Relaxed structures from a DFT study of a free-standing (001) film of 6 cation layers cut from tetragonal (P42/nmc) Hf0.5Zr0.5O2; indexed on a 3.6 × 3.6 × 5.2 Å cell, Hf and Zr in alternate planes, with 4 H2O taken up on each face per 26 Å² cell

They can include metastable forms, forms that only their symmetry keeps from distorting, and reference structures, such as a clean host or a free molecule. Many lattices were held, and may come from another functional. Learned potentials proposed many of the starting structures, and made any amorphous part.

A film (16 H, 6 Hf, 32 O and 6 Zr atoms), relaxed in r2SCAN+rVV10:
60
Lattice="5.0628 0 0 0 5.0632 0 0 0 34.9" pbc="T T F"
H 0.043 2.406 7.01
H 4.755 4.941 7.039
O 0.094 1.498 7.367
O 4.572 4.045 7.389
H 3.631 4.057 7.71
H 4.481 1.536 8.092
H 1.494 4.07 8.332
H 1.044 1.338 8.807
O 2.335 4.039 8.805
H 3.063 2.381 9.338
H 4.643 4.182 9.255
O 3.705 1.691 9.606
O 1.193 1.278 9.778
O 4.508 4.162 10.223
Zr 2.557 5.053 10.655
Hf 5.054 2.326 11.128
O 1.8 3.408 11.593
O 3.79 0.953 12.117
O 1.249 1.046 12.374
O 4.282 3.403 12.735
Zr 2.519 2.405 13.38
Hf 5.008 0.011 13.677
O 1.613 3.962 14.339
O 3.763 1.343 14.681
O 1.217 1.32 15.064
O 4.104 3.959 15.246
Zr 2.49 4.985 16.07
Hf 4.961 2.395 16.251
O 1.198 3.763 17.144
O 3.736 1.1 17.223
O 3.736 3.632 17.678
O 1.199 1.231 17.755
Hf 4.964 4.925 18.648
Zr 2.493 2.45 18.831
O 4.106 1.425 19.655
O 1.22 3.849 19.835
O 3.767 3.872 20.219
O 1.616 1.428 20.561
Hf 5.013 2.542 21.223
Zr 2.525 4.936 21.52
O 4.288 0.87 22.165
O 1.255 3.576 22.525
O 3.796 3.483 22.784
O 1.806 0.875 23.307
Hf 5.06 4.856 23.772
Zr 2.565 2.52 24.246
O 4.516 1.629 24.676
O 1.2 3.808 25.122
O 3.712 4.221 25.295
H 4.653 1.651 25.644
H 3.071 4.912 25.563
O 2.346 1.507 26.097
H 1.052 3.868 26.093
H 1.505 1.537 26.57
H 4.489 4.066 26.809
H 3.644 1.524 27.19
O 4.587 1.512 27.508
O 0.102 4.028 27.534
H 4.769 2.408 27.859
H 0.053 4.937 27.89

A film (16 H, 6 Hf, 32 O and 6 Zr atoms), relaxed in r2SCAN+rVV10:
60
Lattice="5.0628 0 0 0 5.0632 0 0 0 35.4" pbc="T T F"
H 2.933 1.866 6.981
H 0.3 1.371 7.256
O 3.769 2.238 7.308
O 1.224 1.22 7.546
H 3.674 3.958 8.09
H 1.19 0.586 8.279
H 3.715 2.029 8.27
H 1.139 2.482 8.856
O 3.903 4.491 8.881
H 4.765 4.07 9.155
O 0.969 3.002 9.672
O 3.562 2.105 10
H 2.829 1.419 10.086
O 1.584 0.48 10.351
Zr 2.642 3.903 10.821
Hf 0.185 1.64 11.232
O 4.123 5.027 11.589
O 1.294 3.196 12.238
O 3.796 2.71 12.545
O 0.952 0.826 13.051
Hf 4.854 4.255 13.483
Zr 2.319 2.057 13.907
O 3.486 0.414 14.293
O 1.218 3.618 14.893
O 3.822 3.129 15.187
O 1.554 1.258 15.748
Zr 2.736 4.694 16.156
Hf 0.201 2.491 16.582
O 4.1 0.861 16.985
O 1.28 4.037 17.559
O 3.784 3.559 17.841
O 0.963 1.672 18.415
Hf 4.863 0.042 18.818
Zr 2.327 2.902 19.244
O 3.51 1.274 19.653
O 1.242 4.466 20.214
O 3.845 3.978 20.507
O 1.578 2.119 21.107
Zr 2.745 0.475 21.493
Hf 0.21 3.341 21.917
O 4.111 1.707 22.349
O 1.268 4.886 22.855
O 3.77 4.4 23.162
O 0.942 2.569 23.811
Hf 4.88 0.893 24.168
Zr 2.422 3.693 24.579
O 3.48 2.053 25.05
H 2.236 1.113 25.314
O 1.503 0.428 25.4
O 4.096 4.594 25.728
H 0.299 3.526 26.244
H 3.926 0.051 26.544
O 1.161 3.105 26.519
H 1.354 0.502 27.13
H 3.88 1.947 27.126
H 1.391 3.637 27.31
O 3.846 1.309 27.856
O 1.301 0.292 28.092
H 4.77 1.158 28.146
H 2.137 0.663 28.419

A film (16 H, 6 Hf, 32 O and 6 Zr atoms), relaxed in r2SCAN+rVV10:
60
Lattice="5.0628 0 0 0 5.0632 0 0 0 36" pbc="T T F"
H 0.959 4.2 6.983
O 1.06 0.073 7.182
H 0.136 0.419 7.23
H 2.788 0.696 7.402
O 3.657 0.968 7.752
H 3.701 2.444 8.615
H 3.726 0.554 8.658
O 3.781 3.273 9.139
H 1.292 4.977 9.11
H 2.867 3.598 9.346
O 1.522 4.574 9.964
O 4.014 0.431 10.289
H 4.756 1.122 10.415
O 0.861 2.042 10.686
Hf 4.917 3.722 11.117
Zr 2.301 0.918 11.526
O 3.439 2.592 11.873
O 1.189 4.394 12.535
O 3.799 4.895 12.84
O 1.569 1.682 13.382
Zr 2.731 3.335 13.788
Hf 0.188 0.465 14.214
O 4.115 2.118 14.592
O 1.278 3.983 15.194
O 3.78 4.468 15.48
O 0.944 1.282 16.05
Hf 4.856 2.92 16.449
Zr 2.316 0.056 16.875
O 3.486 1.697 17.263
O 1.226 3.553 17.858
O 3.832 4.048 18.138
O 1.572 0.841 18.732
Zr 2.742 2.481 19.12
Hf 0.202 4.681 19.547
O 4.113 1.256 19.946
O 1.279 3.133 20.516
O 3.78 3.617 20.802
O 0.943 0.42 21.403
Hf 4.87 2.072 21.783
Zr 2.327 4.265 22.208
O 3.489 0.855 22.614
O 1.258 2.705 23.156
O 3.868 3.207 23.462
O 1.619 5.009 24.123
Zr 2.757 1.619 24.471
Hf 0.141 3.878 24.879
O 4.197 0.495 25.311
H 0.302 1.415 25.582
O 1.044 2.107 25.708
O 3.536 3.027 26.032
H 2.191 4.002 26.65
H 3.766 2.624 26.887
O 1.277 4.328 26.857
H 1.33 1.982 27.338
H 1.356 0.093 27.382
O 1.399 1.568 28.244
H 2.267 1.839 28.595
H 4.92 2.115 28.766
O 3.996 2.461 28.814
H 4.096 3.395 29.017

A film (16 H, 6 Hf, 32 O and 6 Zr atoms), relaxed in r2SCAN+rVV10:
60
Lattice="5.0628 0 0 0 5.0632 0 0 0 35.1" pbc="T T F"
H 4.673 4.848 7.002
H 2.238 0.006 7.156
O 1.283 0.071 7.413
O 3.781 4.717 7.369
H 1.217 0.841 7.997
H 3.919 4.291 8.251
H 1.234 3.698 8.37
H 3.666 1.093 8.832
O 1.182 2.856 8.895
H 2.097 2.529 9.1
O 3.432 1.534 9.666
O 4.037 4.073 9.919
H 0.223 0.05 10.065
O 0.949 0.699 10.265
Hf 5.008 2.569 10.81
Zr 2.745 0.016 11.148
O 1.693 3.25 11.594
O 4.102 1.293 12.203
O 4.048 3.81 12.459
O 1.701 0.726 12.926
Zr 2.66 2.562 13.456
Hf 5.044 0.048 13.787
O 0.984 3.306 14.311
O 3.69 1.324 14.826
O 3.695 3.852 15.044
O 0.982 0.779 15.531
Hf 5.037 2.582 16.075
Zr 2.678 0.053 16.4
O 1.686 3.275 16.927
O 4.073 1.305 17.448
O 4.073 3.837 17.653
O 1.686 0.743 18.174
Zr 2.678 2.585 18.701
Hf 5.037 0.051 19.026
O 0.983 3.311 19.57
O 3.696 1.321 20.056
O 3.69 3.856 20.275
O 0.984 0.775 20.789
Hf 5.045 2.58 21.314
Zr 2.661 0.031 21.645
O 1.702 3.259 22.175
O 4.049 1.279 22.642
O 4.102 3.826 22.897
O 1.693 0.719 23.507
Zr 2.745 2.548 23.953
Hf 5.009 0.038 24.291
O 0.95 3.231 24.836
H 0.223 2.582 25.035
O 4.038 1.543 25.181
O 3.432 4.066 25.434
H 2.098 5.061 26.001
O 1.183 0.325 26.206
H 3.667 3.626 26.269
H 1.234 1.167 26.731
H 3.919 1.761 26.849
H 1.217 3.371 27.101
O 3.781 2.188 27.731
O 1.283 2.602 27.687
H 2.238 2.539 27.944
H 4.673 2.317 28.098

A film (16 H, 6 Hf, 32 O and 6 Zr atoms), relaxed in r2SCAN+rVV10:
60
Lattice="5.0628 0 0 0 5.0632 0 0 0 35.7" pbc="T T F"
H 3.765 3.027 7.012
O 4.612 3.174 7.443
H 5.032 2.284 7.509
H 0.397 4.866 7.543
O 0.608 0.702 7.848
H 1.552 0.683 8.22
H 3.676 0.719 8.726
O 2.818 0.752 9.165
H 4.237 3.504 9.19
H 0.512 0.578 9.72
H 2.105 2.467 9.723
O 1.493 3.151 10.053
O 4.031 3.556 10.142
O 0.685 0.653 10.675
Zr 2.643 4.806 11.06
Hf 0.146 2.51 11.531
O 3.352 1.448 11.95
O 1.409 3.882 12.56
O 3.945 3.802 12.721
O 0.856 1.45 13.182
Zr 2.677 2.424 13.754
Hf 0.167 4.814 14.093
O 3.464 0.765 14.639
O 1.413 3.447 15.138
O 3.957 3.434 15.359
O 0.995 0.838 15.736
Zr 2.668 4.809 16.383
Hf 0.18 2.457 16.707
O 3.843 1.087 17.371
O 1.259 3.918 17.735
O 3.797 3.669 17.962
O 1.213 1.438 18.327
Hf 4.876 0.068 18.991
Zr 2.388 2.778 19.315
O 4.061 1.686 19.962
O 1.1 4.154 20.339
O 3.644 4.141 20.56
O 1.593 1.76 21.059
Hf 4.889 2.774 21.605
Zr 2.379 0.1 21.944
O 4.2 1.074 22.515
O 1.112 3.785 22.977
O 3.648 3.705 23.137
O 1.704 1.077 23.747
Hf 4.912 0.014 24.167
Zr 2.414 2.782 24.637
O 4.372 1.871 25.023
O 1.026 4.032 25.555
O 3.564 4.436 25.645
H 2.952 0.057 25.974
H 4.546 1.946 25.978
O 2.239 1.772 26.533
H 0.821 4.084 26.508
H 1.382 1.806 26.972
H 3.505 1.842 27.477
O 4.448 1.823 27.85
H 0.024 0.241 28.188
H 4.659 2.723 28.154
O 0.445 4.414 28.254
H 1.29 4.562 28.688

A film (16 H, 6 Hf, 32 O and 6 Zr atoms), relaxed in r2SCAN+rVV10:
60
Lattice="5.0628 0 0 0 5.0632 0 0 0 35.3" pbc="T T F"
H 0.105 2.404 7.025
H 0.421 4.944 7.061
O 0.592 0.773 7.427
O 0.062 3.319 7.367
H 1.536 0.765 7.746
H 0.73 3.285 8.098
H 3.678 0.757 8.34
O 2.838 0.779 8.816
H 4.156 3.487 8.797
H 0.525 0.625 9.295
H 2.131 2.44 9.372
O 1.489 3.133 9.636
O 4 3.544 9.767
O 0.669 0.656 10.262
Zr 2.638 4.827 10.666
Hf 0.126 2.507 11.141
O 3.349 1.448 11.577
O 1.395 3.877 12.156
O 3.933 3.804 12.337
O 0.85 1.446 12.784
Zr 2.664 2.43 13.366
Hf 0.155 4.817 13.698
O 3.458 0.772 14.252
O 1.399 3.455 14.743
O 3.943 3.439 14.971
O 0.987 0.846 15.34
Zr 2.657 4.816 15.992
Hf 0.169 2.461 16.314
O 3.834 1.092 16.981
O 1.249 3.922 17.341
O 3.788 3.675 17.571
O 1.205 1.441 17.932
Hf 4.868 0.072 18.599
Zr 2.381 2.782 18.921
O 4.054 1.691 19.57
O 1.094 4.158 19.944
O 3.637 4.145 20.167
O 1.585 1.763 20.664
Hf 4.883 2.778 21.211
Zr 2.373 0.105 21.551
O 4.194 1.079 22.121
O 1.106 3.79 22.582
O 3.642 3.71 22.743
O 1.699 1.082 23.353
Hf 4.906 0.019 23.772
Zr 2.409 2.787 24.243
O 4.367 1.877 24.628
O 1.02 4.036 25.159
O 3.558 4.442 25.25
H 2.947 0.063 25.58
H 4.543 1.953 25.582
O 2.236 1.779 26.14
H 0.816 4.09 26.112
H 1.378 1.814 26.579
H 3.505 1.85 27.083
O 4.449 1.831 27.455
H 0.028 0.249 27.789
H 4.661 2.731 27.757
O 0.449 4.422 27.852
H 1.3 4.57 28.275

A film (16 H, 6 Hf, 32 O and 6 Zr atoms), relaxed in r2SCAN+rVV10:
60
Lattice="5.0628 0 0 0 5.0632 0 0 0 34.9" pbc="T T F"
H 0.115 2.397 7.012
H 0.434 4.938 7.046
O 0.606 0.767 7.412
O 0.071 3.312 7.354
H 1.549 0.758 7.733
H 0.739 3.28 8.084
H 3.69 0.752 8.331
O 2.851 0.775 8.808
H 4.166 3.482 8.788
H 0.538 0.621 9.286
H 2.142 2.437 9.362
O 1.5 3.13 9.626
O 4.012 3.54 9.758
O 0.682 0.653 10.253
Zr 2.651 4.823 10.658
Hf 0.139 2.503 11.132
O 3.361 1.445 11.569
O 1.407 3.874 12.147
O 3.946 3.801 12.328
O 0.862 1.442 12.776
Zr 2.675 2.428 13.358
Hf 0.166 4.814 13.69
O 3.469 0.77 14.245
O 1.409 3.453 14.734
O 3.953 3.437 14.964
O 0.998 0.844 15.333
Zr 2.668 4.814 15.986
Hf 0.179 2.458 16.306
O 3.844 1.09 16.975
O 1.26 3.918 17.333
O 3.799 3.673 17.567
O 1.215 1.437 17.925
Hf 4.88 0.069 18.594
Zr 2.391 2.776 18.914
O 4.061 1.683 19.566
O 1.106 4.154 19.936
O 3.65 4.138 20.165
O 1.59 1.758 20.655
Hf 4.893 2.777 21.21
Zr 2.384 0.1 21.541
O 4.197 1.087 22.125
O 1.114 3.79 22.571
O 3.652 3.718 22.753
O 1.698 1.083 23.331
Hf 4.921 0.025 23.768
Zr 2.409 2.768 24.242
O 4.378 1.876 24.648
O 1.048 4.052 25.142
O 3.56 4.462 25.275
H 2.918 0.091 25.539
H 4.522 1.907 25.614
O 2.209 1.754 26.092
H 0.895 4.11 26.111
H 1.37 1.778 26.57
H 4.322 4.312 26.816
H 3.512 1.771 27.167
O 4.455 1.762 27.488
O 4.991 4.28 27.546
H 4.947 0.132 27.888
H 4.627 2.654 27.854
